Relaxed crystal structures

ZrTa2C3 (P-3m1), relaxed in PBEsol:
{"group": "P-3m1", "cell": {"a": 3.186, "c": 7.823}, "sites": [["Zr", "1a", 0, 0, 0], ["Ta", "2d", "1/3", "2/3", 0.338], ["C", "1b", 0, 0, 0.5], ["C", "2d", "1/3", "2/3", 0.8216]]}
